Relaxed point defects in LuNbO4 (C2/c)

Each is one defect in a periodic cell, named by the atoms that it adds and removes. Nearby atoms may have rearranged, and its site needn't be the most stable one. Unless it was free, the lattice is the bulk crystal's, which may come from another functional.

Mn in place of one Lu atom (Lu9MnNb10O40, charge +4), loosely relaxed in r2SCAN:
60
Lattice="7.122 5.4167 3.7573 7.122 -5.4167 3.7573 3.2912 5.4167 -7.4855" pbc="T T T"
O 4.339 4.895 -6.391
O 6.145 5.703 -4.81
O 5.778 2.965 -4.737
Nb 4.25 4.144 -4.657
Lu 7.701 4.103 -4.707
O 2.75 3.033 -4.383
O 7.848 2.034 -3.096
Mn 9.59 2.013 -3.131
O 11.03 7.681 -3.062
O 11.408 5.034 -2.906
Nb 5.996 1.109 -2.848
Nb 9.553 6.56 -2.77
O 7.671 4.978 -2.66
O 8.052 7.684 -2.586
O 11.191 1.993 -2.518
O 4.573 2.263 -2.443
O 9.31 3.099 -1.463
O 6.227 0.285 -1.119
Lu 7.913 -1.355 -1.038
Nb 14.755 4.057 -1.027
O 9.618 5.694 -0.978
O 9.538 0.31 -0.924
O 13.227 2.915 -0.913
Lu 4.367 4.012 -0.94
Lu 11.293 4.027 -0.892
Nb 7.828 4.265 -0.88
O 5.993 5.739 -0.907
O 2.484 0.351 -0.8
O 12.9 5.684 -0.807
O 6.407 3.076 -0.729
O 4.131 2.336 0.645
O 11.128 2.358 0.641
O 14.848 4.891 0.652
O 7.622 -2.94 0.833
O 4.471 -0.262 0.789
O 11.469 -0.326 0.807
Nb 9.678 1.166 0.765
Nb 2.706 1.13 0.942
Lu 13.129 1.373 0.877
Lu 6.217 1.455 0.896
O 7.746 5.222 0.916
O 7.829 -0.221 0.976
Lu 9.624 6.836 0.993
O 8.295 2.449 1.085
O 11.345 5.072 1.105
O 5.986 3.19 2.452
O 9.395 -2.33 2.675
Nb 8.147 -0.95 2.729
O 9.742 0.342 2.657
O 12.956 2.951 2.73
Nb 11.512 4.208 2.836
O 6.148 0.353 2.927
Lu 8.031 3.979 2.853
O 6.465 -4.617 3.243
O 10.067 3.094 3.211
O 6.472 -2.109 3.322
Nb 13.289 1.322 4.47
Lu 9.798 1.399 4.757
O 11.549 -0.256 4.858
O 11.869 2.322 5.18

Mn in place of one Lu atom (Lu9MnNb10O40, charge +2, atomic moments summing to 2.1 μB), loosely relaxed in r2SCAN:
60
Lattice="7.122 5.4167 3.7573 7.122 -5.4167 3.7573 3.2912 5.4167 -7.4855" pbc="T T T"
O 4.073 4.983 -6.22
O 5.842 2.959 -4.885
O 6.173 5.668 -4.803
Lu 7.801 4.022 -4.687
Nb 4.337 4.039 -4.591
O 2.714 3.145 -4.307
O 7.729 2.136 -3.141
O 11.495 5.036 -2.97
O 11.041 7.719 -3.002
Nb 6.107 1.13 -2.854
Mn 9.566 1.89 -2.768
Nb 9.569 6.569 -2.81
O 7.668 5.055 -2.679
O 11.412 2.189 -2.459
O 4.646 2.335 -2.549
O 8.091 7.682 -2.518
O 9.31 3.157 -1.444
O 9.431 0.62 -1.228
O 6.24 0.353 -1.091
O 9.713 5.743 -1.053
Lu 7.799 -1.432 -0.998
Lu 4.387 4.016 -0.926
Lu 11.363 4.03 -0.915
Nb 14.823 4.133 -0.948
Nb 7.799 4.337 -0.883
O 13.347 2.951 -0.768
O 6.093 5.735 -0.753
O 12.931 5.692 -0.814
O 2.433 0.355 -0.683
O 6.437 3.091 -0.646
O 4.115 2.317 0.618
O 11.088 2.305 0.573
O 4.594 -0.324 0.811
O 11.471 -0.326 0.786
O 14.779 4.895 0.761
Nb 9.642 1.18 0.894
Lu 6.17 1.406 0.914
Lu 13.16 1.365 0.944
O 8.026 5.117 0.89
O 7.944 -0.289 0.965
Nb 2.637 1.206 1.027
Lu 9.675 6.821 0.996
O 11.259 5.098 1.117
O 8.259 2.378 1.201
O 9.458 -2.297 2.543
O 5.963 3.098 2.51
O 12.898 3.082 2.458
O 9.835 0.374 2.646
Nb 8.021 -1.14 2.767
Nb 11.468 4.238 2.847
O 6.186 0.304 2.909
Lu 7.943 4.065 2.924
O 9.996 3.127 3.191
O 6.534 -2.308 3.307
O 14.704 2.379 4.518
Lu 9.825 1.378 4.698
O 11.472 -0.318 4.84
Nb 13.311 1.155 4.846
O 11.868 2.328 5.033
O 13.484 0.448 6.659

Mn in place of one Lu atom (Lu9MnNb10O40, charge -2, atomic moments summing to 3.9 μB), relaxed in r2SCAN:
60
Lattice="7.122 5.4167 3.7573 7.122 -5.4167 3.7573 3.2912 5.4167 -7.4855" pbc="T T T"
O 4.137 5.068 -6.399
O 5.753 3.093 -4.959
O 6.157 5.768 -4.807
Lu 7.79 4.027 -4.663
Nb 4.259 4.211 -4.692
O 2.79 3.077 -4.373
O 7.564 2.322 -3.1
O 11.097 7.745 -3.143
O 11.484 5.074 -2.93
Nb 6.104 1.207 -2.82
Mn 9.565 1.414 -2.795
Nb 9.564 6.577 -2.795
O 7.646 5.074 -2.659
O 4.606 2.311 -2.476
O 11.565 2.322 -2.487
O 8.032 7.744 -2.444
O 9.322 3.087 -1.197
O 6.238 0.355 -1.075
Lu 7.874 -1.407 -0.958
O 9.712 5.729 -1.01
Lu 4.359 4.027 -0.931
Lu 11.339 4.027 -0.926
Nb 7.889 4.243 -0.92
Nb 14.872 4.21 -0.897
O 9.5 0.318 -0.83
O 2.479 0.354 -0.786
O 12.973 5.768 -0.782
O 6.401 3.122 -0.591
O 13.378 3.093 -0.631
O 4.11 2.311 0.616
O 11.139 2.307 0.629
O 11.558 -0.353 0.8
O 4.565 -0.34 0.808
O 8.027 5.072 0.84
O 14.992 5.068 0.809
Nb 9.671 1.166 0.898
Lu 6.165 1.391 0.936
Nb 2.612 1.207 0.959
Lu 13.192 1.403 0.975
Lu 9.673 6.808 0.96
O 7.811 -0.345 1.056
O 11.273 5.077 1.088
O 8.213 2.299 1.268
O 9.439 -2.294 2.487
O 5.928 3.077 2.512
O 12.93 3.121 2.511
O 9.882 0.356 2.659
Nb 7.95 -1.174 2.817
Nb 11.481 4.259 2.826
O 6.128 0.312 2.906
Lu 7.966 4.009 2.855
O 13.08 0.356 2.995
O 6.517 -2.329 3.093
O 10.032 3.12 3.141
O 14.746 2.299 4.388
Lu 9.768 1.403 4.68
Nb 13.289 1.166 4.756
O 11.404 -0.354 4.854
O 11.821 2.307 5.027
O 13.462 0.319 6.485

Mn in place of one Lu atom (Lu9MnNb10O40, charge +3, atomic moments summing to 1.2 μB), loosely relaxed in r2SCAN:
60
Lattice="7.122 5.4167 3.7573 7.122 -5.4167 3.7573 3.2912 5.4167 -7.4855" pbc="T T T"
O 4.247 4.941 -6.452
O 5.776 2.985 -4.859
O 6.161 5.683 -4.893
Lu 7.794 4.005 -4.685
Nb 4.3 4.146 -4.702
O 2.754 3.149 -4.38
O 9.742 0.485 -3.809
O 7.711 2.183 -3.055
O 11.011 7.699 -3.076
Nb 6.08 1.193 -2.881
O 11.438 5.054 -2.933
Nb 9.541 6.563 -2.806
Mn 9.558 1.918 -2.651
O 7.665 5.02 -2.691
O 8.058 7.693 -2.555
O 4.6 2.313 -2.504
O 11.397 2.152 -2.356
O 9.297 3.197 -1.326
O 6.276 0.276 -1.201
O 9.438 0.565 -1.055
Nb 14.804 4.065 -1.093
Lu 7.902 -1.338 -1.039
Lu 4.325 4.021 -0.982
O 5.956 5.734 -0.999
O 9.628 5.764 -1.006
Lu 11.327 4.057 -0.903
Nb 7.766 4.33 -0.9
O 2.482 0.335 -0.812
O 12.974 5.692 -0.807
O 13.298 3.001 -0.742
O 6.385 3.11 -0.665
O 15.063 4.939 0.594
O 7.663 -2.919 0.725
O 4.589 -0.324 0.744
O 11.452 -0.311 0.727
O 4.09 2.357 0.688
O 11.11 2.353 0.664
Nb 9.646 1.187 0.824
Lu 13.134 1.363 0.8
Nb 2.594 1.193 0.914
Lu 6.182 1.395 0.881
O 7.674 5.276 0.892
O 7.857 -0.268 0.989
Lu 9.664 6.857 0.975
O 8.263 2.426 1.148
O 11.272 5.072 1.097
O 5.995 3.132 2.432
O 9.407 -2.351 2.62
O 9.76 0.318 2.628
O 12.943 2.927 2.715
Nb 8.004 -1.117 2.769
Lu 8.019 3.967 2.815
Nb 11.477 4.219 2.815
O 6.131 0.314 2.91
O 10.039 3.092 3.212
O 6.539 -2.311 3.37
Nb 13.281 1.415 4.312
Lu 9.769 1.355 4.692
O 11.569 -0.274 4.794
O 11.859 2.258 5.151

Mn in place of one Lu atom (Lu23MnNb24O96, atomic moments summing to 3.9 μB), loosely relaxed in r2SCAN:
144
Lattice="0.3238 -5.4167 11.237 -7.0141 10.8335 -0.0117 -7.0141 -10.8335 -0.0117" pbc="T T T"
O -6.4 -3.127 0.608
O -2.708 2.174 0.593
O -9.95 2.259 0.594
O -6.39 7.694 0.619
O -5.97 -5.797 0.787
O -9.484 -0.375 0.782
O -2.634 -0.446 0.782
O -5.963 5.039 0.784
Mn -7.868 -9.055 0.894
Nb -7.863 -4.252 0.922
Lu -11.367 -4.056 0.92
Lu -4.362 -4.055 0.933
Nb -11.423 1.134 0.936
Nb -4.306 1.135 0.915
Lu -7.864 1.361 0.927
Nb -7.863 6.579 0.932
O -9.764 -5.805 1.059
O -13.085 -0.451 1.077
O -6.239 -0.37 1.069
O -9.764 5.04 1.071
O -6.008 -8.657 1.229
O -9.329 -3.133 1.245
O -2.325 -3.137 1.238
O -5.777 2.263 1.248
O -8.103 -7.749 2.42
O -11.581 -2.397 2.533
O -4.59 -2.349 2.492
O -8.1 3.076 2.456
O -7.682 -5.105 2.657
O -11.143 0.313 2.665
O -4.188 0.323 2.665
O -7.666 5.724 2.657
O -7.942 -10.491 2.85
Lu -6.07 -6.822 2.81
Nb -9.579 -6.609 2.81
Lu -9.555 -1.417 2.807
Lu -2.532 -1.396 2.783
Nb -13.049 -1.246 2.793
Nb -6.046 -1.209 2.806
Lu -6.06 3.994 2.799
Nb -9.581 4.181 2.792
O -11.427 -5.124 2.943
O -7.941 0.317 2.947
O -4.053 -7.791 3.036
O -4.445 -5.112 2.953
O -7.513 -2.34 3.123
O -0.515 -2.347 3.122
O -4.007 3.066 3.087
O -6.3 -8.52 4.339
O -6.293 2.297 4.343
O -9.783 -3.116 4.382
O -2.78 -3.122 4.365
O -5.87 -11.175 4.521
O -9.372 -5.766 4.534
O -2.367 -5.791 4.528
O -5.863 -0.359 4.539
Nb -7.763 -9.676 4.587
Nb -11.265 -4.23 4.662
Nb -4.245 -4.243 4.676
Lu -7.748 -4.041 4.679
Nb -7.758 1.172 4.676
Lu -11.273 1.375 4.665
Lu -4.249 1.375 4.674
Lu -7.759 6.78 4.687
O -6.146 -5.771 4.817
O -9.637 -0.355 4.827
O -2.636 -0.349 4.796
O -6.145 5.06 4.815
O -9.214 -8.522 4.937
O -12.737 -3.112 4.984
O -5.709 -3.117 5.009
O -9.226 2.313 4.955
O -4.475 -7.742 6.22
O -7.981 -2.333 6.246
O -0.977 -2.324 6.218
O -4.493 3.101 6.219
O -7.586 -10.504 6.357
O -11.087 -5.082 6.393
O -4.043 -5.087 6.407
O -7.559 0.329 6.409
Lu -5.96 -12.232 6.536
Lu -9.461 -6.824 6.535
Nb -5.951 -6.627 6.546
Nb -2.43 -1.192 6.532
Lu -2.429 -6.811 6.56
Lu -5.941 -1.404 6.555
Nb -9.453 -1.208 6.555
Nb -5.96 4.229 6.558
O -7.838 -5.085 6.691
O -11.34 0.338 6.685
O -4.335 0.333 6.69
O -7.822 5.745 6.722
O -7.425 -7.736 6.86
O -10.929 -2.324 6.863
O -3.896 -2.317 6.88
O -7.411 3.079 6.852
O -9.698 -8.529 8.078
O -13.212 -3.104 8.114
O -6.167 -3.105 8.136
O -9.678 2.313 8.093
O -5.755 -5.766 8.266
O -9.264 -0.35 8.281
O -2.241 -0.35 8.272
O -5.777 5.069 8.306
Nb -4.14 -9.639 8.421
Lu -7.66 -9.455 8.385
Nb -7.644 -4.235 8.417
Lu -11.162 -4.04 8.414
Lu -4.122 -4.042 8.421
Nb -4.147 1.178 8.424
Lu -7.644 1.375 8.428
O -6.038 -11.17 8.538
O -9.546 -5.771 8.547
Nb -0.625 -4.255 8.512
O -2.499 -5.752 8.588
O -6.017 -0.367 8.58
O -5.621 -8.524 8.702
O -9.114 -3.109 8.734
O -5.61 2.302 8.733
O -2.088 -3.104 8.752
O -7.892 -7.751 9.96
O -11.397 -2.341 9.981
O -7.869 3.098 9.975
O -3.98 -10.529 10.143
O -7.462 -5.096 10.141
O -4.338 -2.37 10.056
O -3.944 0.31 10.146
Nb -5.82 -12.009 10.262
Lu -5.854 -6.831 10.281
Nb -2.363 -6.658 10.305
Nb -9.359 -6.625 10.28
O -0.426 -5.015 10.292
Lu -9.347 -1.42 10.295
Lu -2.326 -1.393 10.272
Nb -5.823 -1.235 10.3
Lu -5.854 4.029 10.323
O -7.731 -10.497 10.422
O -11.215 -5.093 10.42
O -4.255 -5.107 10.423
O -7.737 0.315 10.439
O -7.306 -13.122 10.611
O -10.816 -7.763 10.599
O -3.826 -7.812 10.555
O -7.305 -2.341 10.628

Mn in place of one Lu atom (Lu23MnNb24O96, charge -1, atomic moments summing to 4.8 μB), loosely relaxed in r2SCAN:
144
Lattice="0.3238 -5.4167 11.237 -7.0141 10.8335 -0.0117 -7.0141 -10.8335 -0.0117" pbc="T T T"
O -6.399 -3.1 0.605
O -9.915 2.309 0.607
O -2.869 2.321 0.623
O -6.395 7.729 0.611
O -5.974 -5.757 0.778
O -9.466 -0.352 0.775
O -2.553 -0.364 0.786
O -5.968 5.074 0.783
Mn -7.858 -9.359 0.92
Nb -7.864 -4.228 0.919
Lu -11.368 -4.026 0.923
Lu -4.361 -4.026 0.926
Nb -11.408 1.189 0.924
Nb -4.318 1.192 0.924
Lu -7.864 1.388 0.925
Nb -7.864 6.608 0.929
O -9.754 -5.756 1.066
O -13.175 -0.363 1.063
O -6.261 -0.351 1.07
O -9.759 5.074 1.07
O -5.843 -8.516 1.238
O -9.328 -3.1 1.239
O -5.812 2.311 1.242
O -2.319 -3.105 1.251
O -8.094 -7.736 2.509
O -11.592 -2.333 2.488
O -4.588 -2.321 2.484
O -8.096 3.096 2.479
O -7.667 -5.076 2.648
O -11.16 0.344 2.659
O -4.182 0.34 2.671
O -7.67 5.752 2.653
Lu -6.064 -6.821 2.789
Nb -9.555 -6.623 2.792
Lu -9.561 -1.389 2.793
Lu -2.536 -1.371 2.789
Nb -13.063 -1.191 2.784
Nb -6.048 -1.186 2.798
Lu -6.053 4.018 2.796
Nb -9.564 4.22 2.795
O -7.932 -10.499 2.908
O -11.465 -5.079 2.937
O -4.442 -5.078 2.945
O -7.948 0.342 2.946
O -4.018 -7.734 3.125
O -7.518 -2.314 3.116
O -0.506 -2.324 3.123
O -4.023 3.1 3.133
O -6.281 -8.512 4.36
O -9.792 -3.098 4.354
O -2.78 -3.099 4.356
O -6.293 2.319 4.36
O -5.857 -11.168 4.53
O -9.37 -5.753 4.522
O -2.353 -5.757 4.534
O -5.87 -0.339 4.536
Nb -7.754 -9.648 4.625
Nb -11.262 -4.225 4.66
Nb -4.246 -4.222 4.669
Lu -7.754 -4.027 4.663
Nb -7.755 1.189 4.675
Lu -11.264 1.389 4.667
Lu -4.249 1.39 4.673
Lu -7.755 6.807 4.678
O -6.142 -5.755 4.813
O -9.643 -0.34 4.818
O -2.638 -0.338 4.812
O -6.147 5.076 4.82
O -9.223 -8.522 4.982
O -12.73 -3.101 4.985
O -5.714 -3.099 4.992
O -9.22 2.32 4.988
O -4.476 -7.732 6.233
O -7.986 -2.318 6.225
O -0.977 -2.313 6.228
O -4.488 3.102 6.234
O -7.569 -10.493 6.377
O -11.073 -5.078 6.39
O -4.053 -5.075 6.398
O -7.561 0.341 6.406
Lu -5.954 -12.22 6.545
Lu -9.456 -6.809 6.531
Nb -5.949 -6.61 6.538
Lu -5.946 -1.388 6.546
Nb -9.453 -1.193 6.545
Nb -2.438 -1.183 6.543
Lu -2.435 -6.799 6.558
Nb -5.952 4.233 6.553
O -7.841 -5.076 6.68
O -11.343 0.339 6.686
O -4.337 0.342 6.695
O -7.835 5.758 6.705
O -7.417 -7.728 6.863
O -10.922 -2.317 6.854
O -3.905 -2.313 6.861
O -7.413 3.098 6.866
O -9.691 -8.517 8.089
O -13.198 -3.104 8.09
O -6.181 -3.098 8.099
O -9.686 2.316 8.09
O -5.757 -5.756 8.265
O -9.258 -0.342 8.273
O -2.246 -0.339 8.275
O -5.755 5.077 8.285
Nb -4.141 -9.64 8.427
Lu -7.65 -9.448 8.401
Nb -7.648 -4.228 8.41
Lu -11.158 -4.028 8.412
Lu -4.137 -4.026 8.417
Nb -4.143 1.193 8.426
Lu -7.648 1.392 8.427
O -9.534 -5.757 8.547
Nb -0.635 -4.232 8.47
O -6.036 -11.17 8.557
O -2.532 -5.75 8.568
O -6.034 -0.341 8.569
O -5.612 -8.516 8.728
O -9.112 -3.098 8.726
O -2.106 -3.095 8.74
O -5.609 2.317 8.742
O -7.886 -7.734 9.962
O -11.382 -2.318 9.953
O -4.371 -2.318 9.973
O -7.884 3.094 9.979
O -3.941 -10.496 10.149
O -7.455 -5.076 10.138
O -0.457 -5.081 10.19
O -3.946 0.338 10.151
Nb -5.849 -12.038 10.288
Lu -5.842 -6.806 10.288
Nb -9.355 -6.606 10.284
Nb -2.342 -6.606 10.304
Lu -9.351 -1.401 10.294
Lu -2.324 -1.403 10.304
Nb -5.838 -1.198 10.295
Lu -5.853 4.045 10.31
O -7.737 -10.493 10.427
O -11.222 -5.077 10.413
O -4.242 -5.071 10.426
O -7.734 0.334 10.44
O -7.308 -13.153 10.583
O -3.811 -7.75 10.596
O -10.816 -7.738 10.6
O -7.307 -2.322 10.607

Mn in place of one Lu atom (Lu23MnNb24O96, charge +1, atomic moments summing to 2.9 μB), loosely relaxed in r2SCAN:
144
Lattice="0.3238 -5.4167 11.237 -7.0141 10.8335 -0.0117 -7.0141 -10.8335 -0.0117" pbc="T T T"
O -6.394 -3.126 0.598
O -9.952 2.277 0.621
O -2.7 2.168 0.658
O -6.378 7.715 0.654
O -5.95 -5.793 0.793
O -2.712 -0.466 0.767
O -9.498 -0.354 0.789
O -5.954 5.056 0.782
Nb -7.855 -4.245 0.923
Lu -11.351 -4.043 0.903
Lu -4.355 -4.042 0.927
Nb -11.407 1.125 0.949
Nb -4.321 1.128 0.906
Lu -7.863 1.371 0.93
Nb -7.856 6.592 0.923
Mn -7.872 -8.978 1.047
O -9.773 -5.779 1.059
O -13.039 -0.47 1.09
O -6.226 -0.354 1.062
O -9.754 5.058 1.068
O -9.312 -3.117 1.246
O -2.316 -3.125 1.233
O -5.777 2.279 1.244
O -5.999 -8.679 1.314
O -8.071 -7.661 2.308
O -4.59 -2.332 2.481
O -8.095 3.097 2.456
O -8.026 -10.227 2.626
O -11.536 -2.443 2.577
O -7.682 -5.092 2.665
Lu -2.557 -1.374 2.749
O -11.133 0.298 2.688
O -4.21 0.337 2.67
O -7.655 5.761 2.657
Lu -6.029 -6.779 2.823
Nb -9.627 -6.544 2.827
Lu -9.524 -1.403 2.816
Nb -12.986 -1.271 2.785
Nb -6.036 -1.181 2.811
Lu -6.067 4.009 2.799
Nb -9.566 4.21 2.798
O -11.377 -5.125 2.952
O -4.428 -5.086 2.953
O -7.928 0.327 2.952
O -4.033 -7.761 3.072
O -7.497 -2.326 3.128
O -0.534 -2.241 3.13
O -3.999 3.082 3.088
O -6.326 -8.489 4.319
O -6.288 2.316 4.34
O -9.769 -3.089 4.416
O -2.78 -3.081 4.36
O -5.945 -11.125 4.485
Nb -7.781 -9.644 4.548
O -2.349 -5.756 4.53
O -9.367 -5.73 4.545
O -5.85 -0.34 4.548
Nb -11.263 -4.187 4.673
Nb -4.231 -4.217 4.683
Lu -7.728 -4.01 4.691
O -2.549 -0.289 4.73
Nb -7.754 1.191 4.685
Lu -11.274 1.397 4.669
Lu -4.248 1.403 4.668
Lu -7.762 6.823 4.691
O -6.136 -5.741 4.825
O -9.639 -0.336 4.841
O -6.139 5.099 4.806
O -9.188 -8.452 4.895
O -12.737 -3.064 4.977
O -5.694 -3.09 5.017
O -9.221 2.33 4.961
O -4.478 -7.716 6.208
O -0.977 -2.285 6.227
O -4.488 3.142 6.211
O -7.608 -10.446 6.34
O -7.972 -2.311 6.267
O -4.025 -5.061 6.412
O -11.098 -5.038 6.398
O -7.548 0.35 6.413
Lu -5.973 -12.194 6.539
Nb -2.42 -1.137 6.511
Lu -9.458 -6.79 6.554
Lu -2.422 -6.787 6.555
Nb -5.949 -6.602 6.556
Lu -5.925 -1.383 6.559
Nb -9.452 -1.198 6.563
Nb -5.959 4.268 6.555
O -7.836 -5.056 6.702
O -11.37 0.362 6.689
O -4.287 0.351 6.666
O -7.8 5.784 6.727
O -7.427 -7.703 6.867
O -10.949 -2.292 6.883
O -3.864 -2.285 6.882
O -7.398 3.108 6.851
O -9.697 -8.514 8.075
O -6.154 -3.083 8.147
O -9.673 2.325 8.079
O -6.221 -13.893 8.204
O -5.748 -5.744 8.272
O -9.265 -0.33 8.284
O -2.222 -0.346 8.273
O -5.786 5.097 8.321
Nb -4.137 -9.618 8.421
Lu -7.659 -9.437 8.387
Nb -7.637 -4.207 8.426
Lu -11.169 -4.016 8.427
Lu -4.106 -4.016 8.424
Nb -4.138 1.186 8.423
Lu -7.634 1.394 8.425
Nb -0.615 -4.27 8.549
O -6.064 -11.178 8.557
O -9.555 -5.751 8.553
O -2.469 -5.736 8.586
O -5.989 -0.346 8.577
O -5.625 -8.514 8.69
O -9.12 -3.093 8.742
O -5.595 2.316 8.739
O -2.057 -3.101 8.811
O -7.893 -7.746 9.965
O -11.407 -2.349 10.03
O -7.857 3.098 9.984
O -4.008 -10.545 10.136
O -7.471 -5.088 10.144
O -4.326 -2.351 10.061
O -3.922 0.322 10.144
Nb -5.82 -12.01 10.278
Lu -5.851 -6.823 10.276
Nb -2.362 -6.664 10.293
Nb -9.353 -6.607 10.281
Lu -9.343 -1.411 10.298
Lu -2.316 -1.395 10.288
Nb -5.82 -1.222 10.299
Lu -5.847 4.038 10.331
O -7.716 -10.526 10.432
O -11.218 -5.078 10.428
O -4.261 -5.095 10.404
O -0.431 -5.013 10.357
O -7.722 0.32 10.433
O -3.825 -7.832 10.514
O -10.807 -7.747 10.607
O -7.301 -2.332 10.627
O -7.3 -13.163 10.825
